Relaxed structures: P-4m2 Ga2AsP(100) [zincblende (110)] on R-3m AgScO2(01-12)

3 cells of Ga2AsP(100) on 3 of AgScO2(01-12), with [011] along [01-1-1]; the film is strained by +0.0% and −5.0% in the plane and +1.8% along its normal. The learned potential PET-MAD placed the film on the substrate, for up to three pairs of terminations. DFT then relaxed up to 6 Å on each side of the interface, with the rest of the substrate held and the rest of the film rigid, and the same atoms of each slab alone.

The strained slab of P-4m2 Ga2AsP(100) [zincblende (110)] alone (18 As, 36 Ga and 18 P atoms), relaxed in r2SCAN+rVV10:
72
Lattice="0 6.4604 0 -9.5981 0 0 0 0 35.84" pbc="T T F"
P -3.852 1.592 6.709
P -0.652 3.745 6.709
P -7.051 5.899 6.708
Ga -6.099 1.458 7.265
Ga -2.899 3.612 7.265
Ga -9.298 5.765 7.265
Ga -3.189 0.777 8.838
Ga -9.588 2.93 8.838
Ga -6.389 5.084 8.838
As -0.77 0.68 8.902
As -7.168 2.833 8.902
As -3.969 4.987 8.902
Ga -6.302 1.764 10.902
P -3.943 1.751 10.877
Ga -3.102 3.918 10.901
P -0.744 3.905 10.877
Ga -9.501 6.071 10.902
P -7.142 6.058 10.877
As -0.761 0.68 12.881
Ga -3.173 0.762 12.879
As -7.159 2.833 12.881
Ga -9.572 2.916 12.879
As -3.96 4.987 12.881
Ga -6.373 5.069 12.879
Ga -6.319 1.762 14.872
P -3.96 1.758 14.871
Ga -3.12 3.915 14.872
P -0.761 3.911 14.871
Ga -9.518 6.068 14.872
P -7.16 6.065 14.871
As -0.761 0.68 16.864
Ga -3.173 0.762 16.863
As -7.159 2.833 16.864
Ga -9.572 2.916 16.863
As -3.96 4.987 16.864
Ga -6.373 5.069 16.863
Ga -6.319 1.762 18.856
P -3.96 1.758 18.855
Ga -3.12 3.915 18.856
P -0.761 3.911 18.855
Ga -9.518 6.068 18.856
P -7.16 6.065 18.855
As -0.761 0.68 20.848
Ga -3.173 0.762 20.846
As -7.159 2.833 20.848
Ga -9.572 2.916 20.846
As -3.96 4.987 20.848
Ga -6.373 5.069 20.846
Ga -6.319 1.762 22.84
P -3.96 1.758 22.838
Ga -3.12 3.915 22.84
P -0.761 3.911 22.838
Ga -9.518 6.068 22.84
P -7.16 6.065 22.838
Ga -3.157 0.738 24.793
Ga -9.556 2.891 24.793
Ga -6.357 5.045 24.793
As -0.74 0.647 24.864
As -7.139 2.8 24.864
As -3.94 4.954 24.864
P -3.954 1.746 26.77
P -0.755 3.9 26.77
P -7.154 6.053 26.77
Ga -6.32 1.759 26.941
Ga -3.12 3.913 26.941
Ga -9.519 6.066 26.941
Ga -2.927 0.402 28.362
Ga -9.326 2.556 28.362
Ga -6.126 4.709 28.362
As -0.658 0.505 29.119
As -7.057 2.658 29.119
As -3.858 4.812 29.119

The interface (21 Ag, 18 As, 36 Ga, 42 O, 18 P and 21 Sc atoms), relaxed in r2SCAN+rVV10:
156
Lattice="0 6.4604 0 -9.5981 0 0 0 0 56" pbc="T T F"
O -6.4 3.623 7.434
O -3.201 3.623 7.434
O -0.001 3.623 7.434
Ag -6.4 1.649 8.014
Ag -3.2 1.649 8.014
Ag -0.001 1.649 8.014
Sc -7.997 4.682 8.024
Sc -4.798 4.682 8.024
Sc -1.598 4.682 8.024
O -6.399 6.079 8.459
O -3.199 6.079 8.459
O 0 6.079 8.459
O -7.998 4.469 10.037
O -4.799 4.469 10.037
O -1.599 4.469 10.037
Sc -6.399 5.757 10.543
Sc -3.2 5.757 10.543
Sc 0 5.757 10.543
Ag -7.998 2.486 10.62
Ag -4.798 2.486 10.62
Ag -1.599 2.486 10.62
O -7.997 0.5 11.155
O -4.798 0.5 11.155
O -1.599 0.5 11.155
O -6.399 5.272 12.614
O -3.199 5.272 12.614
O 0 5.272 12.614
Sc -7.998 0.061 13.205
Sc -4.799 0.061 13.205
Sc -1.6 0.061 13.205
Ag -6.399 3.292 13.205
Ag -3.199 3.292 13.205
Ag 0 3.292 13.205
O -6.399 1.311 13.796
O -3.199 1.311 13.796
O 0 1.311 13.796
O -7.998 6.064 15.269
O -4.799 6.064 15.269
O -1.6 6.064 15.269
Sc -6.399 0.854 15.86
Sc -3.199 0.854 15.86
Sc 0 0.854 15.86
Ag -7.998 4.084 15.86
Ag -4.799 4.084 15.86
Ag -1.6 4.084 15.86
O -7.998 2.103 16.451
O -4.799 2.103 16.451
O -1.6 2.103 16.451
O -6.399 0.396 17.924
O -3.199 0.396 17.924
O 0 0.396 17.924
Sc -7.998 1.646 18.515
Sc -4.799 1.646 18.515
Sc -1.6 1.646 18.515
Ag -6.399 4.876 18.515
Ag -3.199 4.876 18.515
Ag 0 4.876 18.515
O -6.399 2.896 19.106
O -3.199 2.896 19.106
O 0 2.896 19.106
O -7.984 1.17 20.569
O -4.786 1.223 20.578
O -1.628 1.196 20.569
Sc -3.195 2.478 21.149
Ag -4.82 5.697 21.125
Sc -9.592 2.421 21.161
Sc -6.407 2.414 21.185
Ag -1.577 5.669 21.174
Ag -8.007 5.673 21.293
O -4.843 3.712 21.695
O -1.545 3.678 21.758
O -8.013 3.689 21.911
O -0.008 1.874 23.082
O -6.339 1.989 23.204
O -3.241 2.071 23.257
Ag -3.224 0.074 23.602
Sc -4.791 3.426 23.717
Sc -1.632 3.218 23.804
Ag -0.093 6.24 23.758
Sc -8.024 2.988 23.882
O -3.134 4.565 23.853
Ag -6.543 6.458 24.129
O -6.526 4.342 24.659
O -0.1 3.289 25.194
As -0.763 6.264 26.224
As -7.133 1.568 26.361
As -3.858 3.668 26.458
Ga -6.277 3.829 26.539
Ga -9.516 2.059 26.602
Ga -3.043 5.862 26.817
Ga -9.557 5.148 28.323
Ga -6.351 0.686 28.443
P -7.196 4.988 28.401
P -3.985 0.666 28.535
Ga -3.133 2.829 28.563
P -0.788 2.976 28.556
Ga -6.438 4.031 30.446
As -0.757 6.132 30.424
As -7.173 1.771 30.452
Ga -9.578 1.919 30.484
As -4.019 3.939 30.498
Ga -3.168 6.156 30.518
Ga -6.341 0.737 32.463
P -3.982 0.733 32.462
Ga -3.142 2.89 32.463
P -0.783 2.886 32.462
Ga -9.54 5.044 32.463
P -7.181 5.04 32.462
As -7.181 1.808 34.455
Ga -9.594 1.891 34.453
Ga -6.394 4.045 34.453
As -3.982 3.962 34.455
As -0.782 6.115 34.455
Ga -3.195 6.198 34.453
Ga -6.341 0.737 36.447
P -3.982 0.733 36.446
Ga -3.142 2.89 36.447
P -0.783 2.886 36.446
Ga -9.54 5.044 36.447
P -7.181 5.04 36.446
As -7.181 1.808 38.439
Ga -9.594 1.891 38.437
Ga -6.394 4.045 38.437
As -3.982 3.962 38.439
As -0.782 6.115 38.439
Ga -3.195 6.198 38.437
Ga -6.341 0.737 40.43
P -3.982 0.733 40.429
Ga -3.142 2.89 40.43
P -0.783 2.886 40.429
Ga -9.54 5.044 40.43
P -7.181 5.04 40.429
As -7.181 1.808 42.423
Ga -9.594 1.891 42.421
Ga -6.394 4.045 42.421
As -3.982 3.962 42.423
As -0.782 6.115 42.423
Ga -3.195 6.198 42.421
Ga -6.318 0.741 44.399
P -3.959 0.727 44.42
Ga -3.119 2.894 44.399
P -0.759 2.881 44.42
Ga -9.518 5.048 44.399
P -7.158 5.034 44.42
As -7.182 1.804 46.396
As -3.983 3.957 46.396
As -0.784 6.111 46.396
Ga -0.003 1.892 46.458
Ga -6.402 4.046 46.458
Ga -3.202 6.199 46.458
Ga -6.109 0.438 48.034
Ga -2.91 2.591 48.034
Ga -9.309 4.745 48.034
P -3.863 0.57 48.584
P -0.664 2.724 48.584
P -7.062 4.877 48.584

The strained slab of P-4m2 Ga2AsP(100) [zincblende (110)] alone (18 As, 36 Ga and 18 P atoms), relaxed in r2SCAN+rVV10:
72
Lattice="0 6.4604 0 -9.5981 0 0 0 0 35.84" pbc="T T F"
As -7.094 1.677 6.711
As -3.895 3.83 6.711
As -0.696 5.984 6.712
Ga -9.364 1.574 7.472
Ga -6.165 3.727 7.472
Ga -2.965 5.88 7.472
Ga -6.351 0.786 8.891
Ga -3.152 2.939 8.892
Ga -9.55 5.093 8.892
P -3.986 0.767 9.059
P -0.787 2.92 9.059
P -7.185 5.074 9.059
As -7.171 1.817 10.966
Ga -9.589 1.913 11.042
As -3.972 3.971 10.966
Ga -6.39 4.066 11.042
As -0.773 6.124 10.966
Ga -3.19 6.22 11.042
Ga -6.347 0.777 12.998
P -3.988 0.773 12.997
Ga -3.147 2.931 12.998
P -0.788 2.927 12.997
Ga -9.546 5.084 12.998
P -7.187 5.08 12.997
As -7.187 1.849 14.99
Ga -0.001 1.931 14.988
As -3.988 4.002 14.99
Ga -6.4 4.085 14.988
Ga -3.201 6.238 14.988
As -0.788 6.156 14.99
Ga -6.347 0.777 16.982
P -3.988 0.773 16.98
Ga -3.147 2.931 16.982
P -0.788 2.927 16.98
Ga -9.546 5.084 16.982
P -7.187 5.08 16.98
As -7.187 1.849 18.974
Ga -0.001 1.931 18.972
As -3.988 4.002 18.974
Ga -6.4 4.085 18.972
Ga -3.201 6.238 18.972
As -0.788 6.156 18.974
Ga -6.347 0.777 20.965
P -3.988 0.773 20.964
Ga -3.147 2.931 20.965
P -0.788 2.927 20.964
Ga -9.546 5.084 20.965
P -7.187 5.08 20.964
As -7.187 1.849 22.957
Ga -0.001 1.931 22.955
As -3.988 4.002 22.957
Ga -6.4 4.085 22.955
Ga -3.201 6.238 22.955
As -0.788 6.156 22.957
Ga -6.324 0.781 24.934
Ga -3.124 2.934 24.934
Ga -9.523 5.088 24.934
P -3.964 0.768 24.955
P -0.765 2.921 24.955
P -7.164 5.074 24.955
As -7.188 1.844 26.931
As -3.989 3.998 26.931
As -0.789 6.151 26.931
Ga -0.009 1.932 26.992
Ga -6.407 4.086 26.992
Ga -3.208 6.239 26.992
Ga -6.115 0.478 28.569
Ga -2.916 2.631 28.569
Ga -9.315 4.785 28.569
P -3.869 0.61 29.118
P -0.67 2.764 29.118
P -7.068 4.917 29.118
